Relaxed point defects in Ta2Nb5Co6 (R-3m)

Each is one defect in a periodic cell, named by the atoms that it adds and removes. Nearby atoms may have rearranged, and its site needn't be the most stable one. Unless it was free, the lattice is the bulk crystal's, which may come from another functional.

Hf in place of one Ta atom (Co24HfNb20Ta7), relaxed in r2SCAN:
52
Lattice="4.8631 -8.4231 0 5.1052 8.5629 -0.0118 4.933 -2.7673 8.7991" pbc="T T T"
Nb 2.437 -4.208 0.004
Nb 4.982 0.075 -0.003
Nb 9.966 0.138 -0.009
Nb 2.556 4.277 -0.003
Nb 5.03 2.904 0.237
Nb 4.905 -5.593 0.321
Nb 2.472 -1.378 0.321
Nb 7.455 -1.311 0.314
Co 8.678 -3.374 2.048
Co 6.28 0.779 2.048
Co 6.132 -7.69 2.07
Co 7.361 -5.599 2.071
Co 3.713 -3.472 2.071
Co 6.146 -3.437 2.084
Co 4.96 -1.382 2.084
Co 9.944 -1.309 2.076
Co 3.695 0.751 2.071
Co 8.702 0.843 2.076
Co 7.541 2.896 2.063
Co 6.279 5.082 2.063
Hf 5.024 2.9 3.04
Ta 4.906 -5.592 3.07
Ta 2.473 -1.378 3.07
Ta 7.461 -1.308 3.063
Nb 7.359 -6.982 4.433
Nb 7.404 -4.137 4.373
Nb 4.936 -2.766 4.433
Nb 9.918 -2.69 4.427
Nb 4.983 0.058 4.373
Nb 9.966 0.139 4.36
Nb 7.493 1.511 4.427
Nb 7.545 4.356 4.364
Ta 7.442 -1.319 5.725
Ta 12.429 -1.25 5.719
Ta 9.995 2.966 5.719
Ta 9.874 -5.53 5.779
Co 8.633 -7.685 6.715
Co 7.387 -5.527 6.715
Co 6.202 -3.471 6.721
Co 8.639 -3.432 6.728
Co 11.187 -3.401 6.708
Co 4.958 -1.317 6.721
Co 9.942 -1.249 6.702
Co 6.21 0.775 6.728
Co 8.752 0.812 6.702
Co 11.197 0.849 6.717
Co 7.512 2.966 6.708
Co 8.761 5.058 6.728
Nb 9.878 -5.528 8.484
Nb 7.44 -1.32 8.474
Nb 12.429 -1.246 8.468
Nb 9.999 2.964 8.468

Hf in place of one Nb atom (Co24HfNb19Ta8), relaxed in r2SCAN:
52
Lattice="4.8631 -8.4231 0 5.1052 8.5629 -0.0118 4.933 -2.7673 8.7991" pbc="T T T"
Nb 2.436 -4.209 0.003
Nb 4.989 0.072 -0.004
Nb 2.557 4.284 -0.003
Nb 4.909 -5.592 0.318
Nb 2.475 -1.376 0.318
Nb 7.463 -1.307 0.311
Nb 5.03 2.904 0.324
Co 6.155 -7.677 2.045
Co 7.398 -5.59 2.078
Co 3.715 -3.471 2.067
Co 6.151 -3.433 2.079
Co 8.696 -3.403 2.06
Co 4.966 -1.38 2.079
Co 9.947 -1.319 2.056
Co 3.721 0.778 2.078
Co 6.264 0.809 2.06
Co 8.695 0.851 2.056
Co 7.518 2.903 2.077
Co 6.274 5.059 2.077
Ta 4.916 -5.575 3.066
Ta 2.493 -1.378 3.066
Ta 7.453 -1.312 3.061
Ta 5.029 2.903 3.067
Nb 7.399 -6.959 4.43
Nb 7.418 -4.14 4.364
Nb 4.94 -2.763 4.431
Nb 9.921 -2.736 4.424
Nb 4.987 0.071 4.364
Hf 9.974 0.143 4.369
Nb 7.455 1.537 4.424
Nb 7.539 4.352 4.36
Ta 9.878 -5.528 5.728
Ta 7.436 -1.322 5.729
Ta 12.443 -1.251 5.724
Ta 10.001 2.978 5.724
Co 8.64 -7.681 6.719
Co 7.394 -5.523 6.719
Co 6.207 -3.471 6.714
Co 8.644 -3.433 6.732
Co 11.192 -3.399 6.711
Co 4.961 -1.312 6.714
Co 9.946 -1.25 6.723
Co 6.212 0.779 6.732
Co 8.754 0.816 6.723
Co 11.205 0.853 6.743
Co 7.515 2.969 6.711
Co 8.767 5.061 6.723
Nb 9.88 -5.527 8.477
Nb 7.454 -1.312 8.478
Nb 12.431 -1.245 8.474
Nb 10.001 2.964 8.474
Nb 4.941 -2.763 8.796

Hf in place of one Co atom (Co23HfNb20Ta8, net moment 0.4 μB), relaxed in r2SCAN:
52
Lattice="4.8631 -8.4231 0 5.1052 8.5629 -0.0118 4.933 -2.7673 8.7991" pbc="T T T"
Nb 7.542 4.344 0.019
Nb 4.939 -5.605 0.338
Nb 2.509 -1.406 0.314
Nb 7.496 -1.324 0.317
Nb 5.071 2.908 0.317
Co 8.696 -3.386 2.05
Hf 3.666 0.813 2.045
Co 6.299 0.833 2.039
Co 6.261 5.071 2.04
Co 6.037 -7.683 2.098
Co 7.319 -5.478 2.114
Co 3.704 -3.476 2.08
Co 6.142 -3.421 2.075
Co 4.96 -1.412 2.052
Co 9.929 -1.31 2.051
Co 8.684 0.833 2.06
Co 7.515 2.911 2.078
Ta 7.439 -1.301 3.046
Ta 4.878 -5.595 3.077
Ta 2.38 -1.51 3.115
Ta 5.119 3.05 3.1
Nb 7.429 -4.137 4.367
Nb 4.928 -2.771 4.429
Nb 9.917 -2.684 4.415
Nb 9.957 0.128 4.359
Nb 7.501 1.532 4.417
Nb 7.554 4.344 4.363
Nb 5.015 0.056 4.488
Nb 7.331 -6.966 4.569
Ta 9.887 -5.519 5.746
Ta 7.44 -1.311 5.67
Ta 12.417 -1.256 5.748
Ta 9.993 2.975 5.729
Co 8.64 -7.681 6.749
Co 7.395 -5.512 6.743
Co 6.209 -3.467 6.703
Co 8.641 -3.429 6.699
Co 11.212 -3.415 6.69
Co 4.957 -1.318 6.737
Co 9.932 -1.227 6.69
Co 6.217 0.787 6.748
Co 8.757 0.817 6.705
Co 11.186 0.85 6.745
Co 7.527 2.964 6.715
Co 8.776 5.059 6.723
Nb 7.482 -1.331 8.313
Nb 9.884 -5.567 8.475
Nb 12.475 -1.24 8.468
Nb 10.009 2.966 8.48
Nb 10.019 -2.751 8.666
Nb 4.972 -2.782 8.797
Nb 7.512 1.507 8.791
